Relaxed surfaces of Cd4MgTe5 (I-4)

Miller indices refer to the conventional cell with roughly a = 10.3 Å, c = 6.5 Å. A slab's termination, or an adsorbate's site, needn't be the most stable one. Unless it was free, the lattice is the bulk crystal's, which may come from another functional.

A (132) slab (20 Cd, 5 Mg and 25 Te atoms), relaxed in r2SCAN with the first 10 atoms held:
50
Lattice="8.007 0 0 -2.6671 18.8733 0 0 0 23.6837" pbc="T T F"
Te 2.669 0.943 11.842
Cd 2.667 3.782 11.844
Te 5.351 4.706 11.813
Cd 5.344 7.546 11.848
Cd 0.003 11.322 11.834
Te 2.67 12.301 11.845
Mg 2.67 15.098 11.842
Te 5.308 16.028 11.84
Cd 5.332 18.868 11.843
Te 0.018 8.483 11.871
Te 2.78 0.864 7.01
Te 0.114 8.445 7.02
Te 2.755 12.179 7.021
Te 5.456 15.959 7.016
Te 5.479 4.619 7.068
Cd 3.058 3.505 7.815
Cd 5.735 7.276 7.804
Mg 0.372 11.062 7.774
Cd 3.05 14.822 7.795
Cd -2.289 18.604 7.802
Cd 3.952 0.032 9.431
Cd 1.277 7.593 9.436
Cd 3.949 11.368 9.44
Cd -1.382 15.132 9.444
Mg 6.644 3.797 9.452
Te -1.352 12.277 9.525
Te 6.639 0.993 9.559
Te 1.275 4.74 9.556
Te 3.973 8.519 9.562
Te 1.318 16.056 9.591
Te 1.301 4.769 14.128
Te 3.946 8.512 14.126
Te -1.368 12.3 14.122
Te 1.324 16.051 14.097
Te 6.653 0.959 14.155
Cd 6.616 3.812 14.236
Mg 1.306 7.573 14.231
Cd 3.955 0.029 14.251
Cd 3.948 11.365 14.252
Cd -1.381 15.15 14.251
Cd 3.044 3.498 15.886
Cd 5.726 7.278 15.869
Cd 0.391 11.053 15.875
Cd 3.064 14.832 15.897
Mg -2.296 18.615 15.903
Te 0.138 8.395 16.615
Te 2.754 0.855 16.658
Te 5.448 4.635 16.664
Te 2.788 12.19 16.685
Te 5.458 16 16.664

A (210) slab (20 Cd, 5 Mg and 25 Te atoms), relaxed in r2SCAN:
50
Lattice="6.5388 0 0 0 23.1133 0 0 0 23.6779" pbc="T T F"
Te 4.941 -0.001 6.999
Te 4.919 9.274 7.016
Te 4.928 13.841 7.028
Te 4.949 18.485 7.003
Te 4.975 4.627 7.056
Cd 3.643 2.315 7.799
Cd 3.647 6.939 7.797
Mg 3.621 11.558 7.777
Cd 3.638 16.173 7.786
Cd 3.635 20.798 7.785
Mg 6.405 4.623 9.437
Cd 6.375 9.253 9.424
Cd 6.365 13.86 9.446
Cd 6.369 18.496 9.435
Cd 6.369 23.109 9.427
Te 1.475 2.327 9.541
Te 1.476 6.918 9.54
Te 1.517 11.558 9.533
Te 1.491 16.177 9.554
Te 1.509 20.803 9.577
Cd 3.156 2.308 11.83
Te 4.837 4.618 11.799
Cd 3.153 6.927 11.827
Te 4.818 9.245 11.839
Cd 3.156 16.183 11.848
Te 4.792 18.522 11.843
Mg 3.143 20.802 11.839
Te 4.792 23.082 11.835
Cd 3.153 11.563 11.851
Te 4.837 13.872 11.879
Te 1.491 2.313 14.124
Te 1.517 6.933 14.145
Te 1.476 11.573 14.138
Te 1.475 16.163 14.137
Te 1.509 20.801 14.101
Cd 6.365 4.631 14.232
Mg 6.405 13.868 14.241
Cd 6.369 23.108 14.242
Cd 6.375 9.238 14.254
Cd 6.369 18.495 14.251
Cd 3.638 2.317 15.892
Mg 3.621 6.933 15.9
Cd 3.647 11.551 15.881
Cd 3.643 16.176 15.879
Cd 3.635 20.806 15.893
Te 4.928 4.649 16.649
Te 4.975 13.864 16.622
Te 4.949 0.005 16.675
Te 4.919 9.217 16.662
Te 4.941 18.491 16.679

A (310) slab (32 Cd, 8 Mg and 40 Te atoms), relaxed in r2SCAN with the first 30 atoms held:
80
Lattice="13.0777 0 0 3.2694 16.3436 0 0 0 27.4549" pbc="T T F"
Te 4.882 4.275 11.443
Te 11.421 4.275 11.443
Cd 3.274 1.96 11.779
Cd 9.813 1.96 11.779
Te 8.196 16.02 12.126
Te 14.734 16.02 12.126
Cd 6.534 13.735 12.428
Cd 13.073 13.735 12.428
Te 8.174 11.44 12.753
Te 14.712 11.44 12.753
Cd 6.534 9.146 13.079
Cd 13.073 9.146 13.079
Te 1.657 6.861 13.381
Te 8.196 6.861 13.381
Cd 6.544 4.578 13.727
Cd 13.083 4.578 13.727
Te 1.613 2.262 14.064
Te 8.152 2.262 14.064
Mg 0 0 14.388
Mg 6.539 0 14.388
Te 4.882 14.082 14.712
Te 11.421 14.082 14.712
Cd 3.274 11.766 15.048
Cd 9.813 11.766 15.048
Te 4.926 9.482 15.395
Te 11.465 9.482 15.395
Cd 3.265 7.198 15.697
Cd 9.803 7.198 15.697
Te 4.904 4.903 16.022
Te 11.443 4.903 16.022
Te 8.179 15.402 7.195
Te 14.968 15.218 7.406
Te 14.897 10.726 7.984
Te 8.352 10.85 7.962
Cd 9.744 0.387 8.302
Mg 7.049 13.255 8.272
Mg 13.601 13.049 8.476
Te 8.484 6.377 8.614
Te 1.818 6.221 8.689
Cd 13.561 8.597 9.136
Cd 7.047 8.732 9.1
Te 1.887 1.638 9.324
Cd 6.968 4.414 9.646
Cd 9.369 15.65 9.581
Te 7.885 1.706 9.666
Cd 13.64 3.996 9.75
Cd 3.417 15.854 9.834
Te 4.937 13.419 10.108
Te 11.45 13.55 10.108
Cd 3.249 11.15 10.386
Cd 9.764 11.242 10.359
Te 4.865 8.812 10.818
Te 11.379 8.888 10.833
Mg 3.233 6.54 11.046
Mg 9.826 6.573 11.07
Cd 3.205 2.606 16.437
Cd 9.796 2.598 16.4
Te 4.89 0.285 16.613
Te 11.427 0.28 16.604
Cd 6.471 14.329 17.111
Cd 13.072 14.296 17.065
Te 8.129 11.973 17.323
Te 14.742 12.034 17.361
Mg 13.244 9.66 17.633
Cd 13.643 5.162 17.75
Cd 6.94 4.725 17.848
Te 7.901 7.436 17.83
Mg 6.258 9.829 17.837
Te 1.867 7.531 18.127
Cd 0.491 0.537 18.369
Cd 7.021 0.466 18.367
Te 1.799 2.938 18.841
Te 8.467 2.795 18.922
Cd 10.323 12.389 18.975
Cd 9.814 8.682 19.185
Cd 3.901 12.233 19.16
Te 5.075 14.747 19.499
Te 11.672 14.716 19.501
Te 11.766 10.209 20.048
Te 5.027 10.021 20.176

A (121) slab (12 Cd, 3 Mg and 15 Te atoms), relaxed in r2SCAN with the first 10 atoms held:
30
Lattice="8.007 0 0 -4.002 11.5579 0 0 0 25.1009" pbc="T T F"
Te 1.353 5.083 10.965
Cd -1.328 4.16 11.13
Te 6.686 1.37 11.664
Cd 4.002 0.471 11.879
Te 0.001 9.247 12.445
Cd -2.674 8.318 12.636
Te 5.308 5.535 13.201
Mg 2.67 4.624 13.389
Te 2.67 1.884 13.951
Cd 0.003 0.923 14.136
Te 6.798 0.647 7.039
Te 0.092 8.201 7.758
Cd 0.62 10.934 7.9
Te 5.576 4.559 8.553
Cd -2.307 7.315 8.803
Mg 7.925 0.13 9.388
Te 2.654 0.862 9.43
Cd 3.177 3.591 9.42
Cd 1.336 7.856 10.219
Te 3.968 8.937 10.262
Te 4.048 9.66 14.82
Cd 1.276 8.901 14.905
Te 1.134 6.012 15.283
Cd -1.563 4.787 15.704
Cd 4.443 0.974 15.889
Te 6.866 2.16 16.456
Mg -2.085 8.875 16.655
Cd 3.257 6.294 16.83
Te 0.245 10.111 17.239
Te 5.627 6.448 17.965
